Relaxed structures: Pa-3 PdSb2(100) on F-43m BN(110)

2 cells of PdSb2(100) on 9 of BN(110), with [010] along [1-11]; the film is strained by +2.1% and −3.7% in the plane and +1.1% along its normal. The learned potential PET-MAD placed the film on the substrate, for up to three pairs of terminations. DFT then relaxed up to 6 Å on each side of the interface, with the rest of the substrate held and the rest of the film rigid, and the same atoms of each slab alone.

The interface (99 B, 99 N, 16 Pd and 32 Sb atoms), relaxed in r2SCAN+rVV10:
246
Lattice="-5.1061 3.6106 0 -7.6592 -10.8317 0 0 0 40.32" pbc="T T F"
N -11.489 -8.067 7.005
N -8.936 -8.067 7.005
N -6.383 -8.067 7.005
N -8.936 -4.456 7.005
N -6.383 -4.456 7.005
N -3.83 -4.456 7.005
N -6.383 -0.846 7.005
N -3.83 -0.846 7.005
N -1.277 -0.846 7.005
B -10.213 -7.411 7.225
B -7.66 -7.411 7.225
B -10.213 -3.8 7.225
B -7.66 -3.8 7.225
B -5.107 -3.8 7.225
B -7.66 -0.19 7.225
B -5.107 -0.19 7.225
B -2.554 -0.19 7.225
B -5.107 3.421 7.225
N -7.659 -9.908 8.246
B -8.936 -9.031 8.228
N -10.213 -6.298 8.246
N -7.659 -6.298 8.246
N -5.106 -6.298 8.246
B -11.489 -5.42 8.228
B -8.936 -5.42 8.228
B -6.383 -5.42 8.228
N -7.659 -2.687 8.246
N -5.106 -2.687 8.246
N -2.553 -2.687 8.246
B -8.936 -1.809 8.228
B -6.383 -1.809 8.228
B -3.83 -1.809 8.228
N -5.106 0.923 8.246
N -2.553 0.923 8.246
B -6.383 1.801 8.228
B -3.83 1.801 8.228
N -8.936 -8.125 9.553
N -6.383 -8.125 9.553
B -10.212 -7.225 9.569
B -7.659 -7.225 9.569
N -8.936 -4.515 9.553
N -6.383 -4.515 9.553
N -3.83 -4.515 9.553
B -10.212 -3.614 9.569
B -7.659 -3.614 9.569
B -5.106 -3.614 9.569
N -6.383 -0.904 9.553
N -3.83 -0.904 9.553
N -1.277 -0.904 9.553
B -7.659 -0.004 9.569
B -5.106 -0.004 9.569
B -2.553 -0.004 9.569
N -3.83 2.706 9.553
B -5.106 3.607 9.569
N -7.659 -9.929 10.822
B -8.936 -9.026 10.822
B -6.383 -9.026 10.822
N -10.212 -6.318 10.822
N -7.659 -6.319 10.822
N -5.106 -6.318 10.822
B -8.936 -5.416 10.822
B -6.383 -5.416 10.822
B -3.83 -5.416 10.822
N -7.659 -2.708 10.822
N -5.106 -2.708 10.822
N -2.553 -2.708 10.822
B -6.383 -1.805 10.822
B -3.83 -1.805 10.822
B -1.277 -1.805 10.822
N -5.106 0.903 10.822
N -2.553 0.903 10.822
B -3.83 1.805 10.822
N -8.936 -8.124 12.098
N -6.383 -8.124 12.098
B -10.212 -7.221 12.098
B -7.659 -7.221 12.098
B -5.106 -7.221 12.098
N -8.936 -4.513 12.098
N -6.383 -4.513 12.098
N -3.83 -4.513 12.098
B -7.659 -3.611 12.098
B -5.106 -3.611 12.098
B -2.553 -3.611 12.098
N -6.383 -0.903 12.098
N -3.83 -0.903 12.098
N -1.276 -0.903 12.098
B -5.106 0 12.098
B -2.553 0 12.098
B 0 0 12.098
N -3.83 2.708 12.098
N -7.659 -9.929 13.375
B -8.936 -9.026 13.375
B -6.383 -9.026 13.375
N -10.212 -6.318 13.375
N -7.659 -6.319 13.375
N -5.106 -6.318 13.375
B -8.936 -5.416 13.375
B -6.383 -5.416 13.375
B -3.83 -5.416 13.375
N -7.659 -2.708 13.375
N -5.106 -2.708 13.375
N -2.553 -2.708 13.375
B -6.383 -1.805 13.375
B -3.83 -1.805 13.375
B -1.277 -1.805 13.375
N -5.106 0.903 13.375
N -2.553 0.903 13.375
B -3.83 1.805 13.375
N -8.936 -8.124 14.651
N -6.383 -8.124 14.651
B -10.212 -7.221 14.651
B -7.659 -7.221 14.651
B -5.106 -7.221 14.651
N -8.936 -4.513 14.651
N -6.383 -4.513 14.651
N -3.83 -4.513 14.651
B -7.659 -3.611 14.651
B -5.106 -3.611 14.651
B -2.553 -3.611 14.651
N -6.383 -0.903 14.651
N -3.83 -0.903 14.651
N -1.276 -0.903 14.651
B -5.106 0 14.651
B -2.553 0 14.651
B 0 0 14.651
N -3.83 2.708 14.651
N -7.659 -9.929 15.928
B -8.936 -9.026 15.928
B -6.383 -9.026 15.928
N -10.212 -6.318 15.928
N -7.659 -6.319 15.928
N -5.106 -6.318 15.928
B -8.936 -5.416 15.928
B -6.383 -5.416 15.928
B -3.83 -5.416 15.928
N -7.659 -2.708 15.928
N -5.106 -2.708 15.928
N -2.553 -2.708 15.928
B -6.383 -1.805 15.928
B -3.83 -1.805 15.928
B -1.276 -1.805 15.928
N -5.106 0.903 15.928
N -2.553 0.903 15.928
B -3.83 1.805 15.928
N -8.932 -8.131 17.203
N -6.378 -8.132 17.202
B -10.206 -7.223 17.214
B -7.653 -7.233 17.197
N -8.934 -4.523 17.198
N -6.383 -4.52 17.201
N -3.827 -4.516 17.195
B -10.21 -3.622 17.207
B -7.665 -3.629 17.185
B -5.111 -3.628 17.178
N -6.384 -0.907 17.197
N -3.833 -0.906 17.198
N -1.281 -0.906 17.199
B -7.663 -0.011 17.176
B -5.108 -0.006 17.181
B -2.556 -0.001 17.184
N -3.83 2.703 17.199
B -5.1 3.606 17.186
N -7.654 -9.918 18.497
B -8.93 -9.025 18.538
N -10.208 -6.316 18.517
N -7.652 -6.322 18.513
N -5.099 -6.309 18.514
B -11.466 -5.425 18.534
B -8.934 -5.441 18.535
B -6.376 -5.448 18.535
N -7.659 -2.691 18.506
N -5.111 -2.684 18.5
N -2.561 -2.681 18.494
B -8.943 -1.824 18.522
B -6.391 -1.822 18.509
B -3.84 -1.809 18.517
B -1.284 -1.813 18.507
N -5.114 0.919 18.498
N -2.557 0.922 18.502
B -3.831 1.809 18.521
B -7.651 -3.812 19.529
B -5.108 -3.786 19.525
B -7.675 -0.164 19.51
B -5.104 -0.169 19.528
B -2.574 -0.163 19.527
B -5.1 3.435 19.518
B -7.656 -7.437 19.556
N -11.521 -8.099 19.736
B -10.213 -7.337 19.724
N -8.901 -4.486 19.727
N -6.367 -4.453 19.747
N -3.826 -4.438 19.735
B -10.192 -3.72 19.709
N -6.393 -0.834 19.74
N -1.295 -0.84 19.744
N -8.925 -8.105 19.764
N -6.376 -8.091 19.753
N -3.839 -0.843 19.754
Sb -10.537 -6.362 22.007
Sb -4.802 -6.5 22.078
Sb -5.834 2.494 22.406
Sb -6.645 -0.984 22.512
Pd -7.823 -9.51 23.03
Pd -8.583 -4.998 23.078
Pd -4.036 -4.179 23.105
Pd -4.546 0.387 23.123
Sb -10.267 -8.763 23.629
Sb -7.073 -7.096 23.662
Sb -6.495 -3.547 23.693
Sb -3.19 -1.754 23.699
Sb -9.748 -5.535 25.385
Sb -4.055 -5.499 25.419
Sb -5.955 -0.128 25.435
Sb -0.228 -0.109 25.368
Pd -10.512 -7.929 26.184
Pd -6.076 -7.035 26.175
Pd -6.694 -2.56 26.223
Pd -2.252 -1.611 26.225
Sb -8.073 -8.625 27.005
Sb -7.528 -4.969 27.029
Sb -4.247 -3.199 27.036
Sb -3.674 0.489 27.012
Sb -10.62 -6.785 28.632
Sb -4.947 -6.741 28.629
Sb -6.791 -1.369 28.632
Sb -1.117 -1.325 28.629
Pd -7.96 -9.739 29.456
Pd -8.614 -5.213 29.462
Pd -4.13 -4.323 29.456
Pd -4.784 0.203 29.462
Sb -7.209 -7.316 30.294
Sb -6.581 -3.695 30.297
Sb -3.379 -1.9 30.294
Sb -2.751 1.72 30.297
Sb -7.718 -10.616 32.015
Sb -9.52 -5.281 32.018
Sb -3.888 -5.2 32.015
Sb -5.691 0.135 32.018
Pd -10.342 -7.729 32.529
Pd -5.921 -6.791 32.524
Pd -6.512 -2.313 32.529
Pd -2.092 -1.375 32.524
Sb -7.932 -8.173 33.525
Sb -7.141 -4.671 33.525
Sb -4.102 -2.757 33.525
Sb -3.312 0.745 33.525

The strained slab of Pa-3 PdSb2(100) alone (16 Pd and 32 Sb atoms), relaxed in r2SCAN+rVV10:
48
Lattice="-5.1061 3.6106 0 -7.6592 -10.8317 0 0 0 25.6" pbc="T T F"
Sb -4.54 -6.23 7.155
Sb -10.455 -6.109 7.156
Sb -0.711 -0.814 7.156
Sb -6.625 -0.694 7.156
Pd -7.765 -9.28 8.119
Pd -8.427 -4.75 8.12
Pd -3.935 -3.864 8.119
Pd -4.597 0.666 8.12
Sb -10.239 -8.552 8.636
Sb -6.917 -6.84 8.634
Sb -6.41 -3.136 8.636
Sb -3.087 -1.424 8.634
Sb -9.744 -5.331 10.335
Sb -4.045 -5.3 10.334
Sb -5.914 0.085 10.335
Sb -0.215 0.116 10.334
Pd -10.505 -7.726 11.177
Pd -6.051 -6.815 11.175
Pd -6.675 -2.31 11.177
Pd -2.221 -1.399 11.175
Sb -8.056 -8.407 11.978
Sb -7.507 -4.732 11.98
Sb -4.227 -2.991 11.978
Sb -3.678 0.684 11.98
Sb -10.607 -6.575 13.605
Sb -4.934 -6.53 13.602
Sb -6.777 -1.159 13.605
Sb -1.104 -1.115 13.602
Pd -7.946 -9.528 14.429
Pd -8.6 -5.003 14.434
Pd -4.117 -4.112 14.429
Pd -4.771 0.413 14.434
Sb -7.195 -7.106 15.267
Sb -6.568 -3.485 15.269
Sb -3.366 -1.69 15.267
Sb -2.738 1.931 15.269
Sb -7.704 -10.406 16.987
Sb -9.507 -5.071 16.991
Sb -3.875 -4.99 16.987
Sb -5.677 0.345 16.991
Pd -10.329 -7.519 17.502
Pd -5.908 -6.581 17.497
Pd -6.499 -2.103 17.502
Pd -2.078 -1.165 17.497
Sb -7.918 -7.962 18.497
Sb -7.128 -4.461 18.498
Sb -4.089 -2.546 18.497
Sb -3.299 0.955 18.498
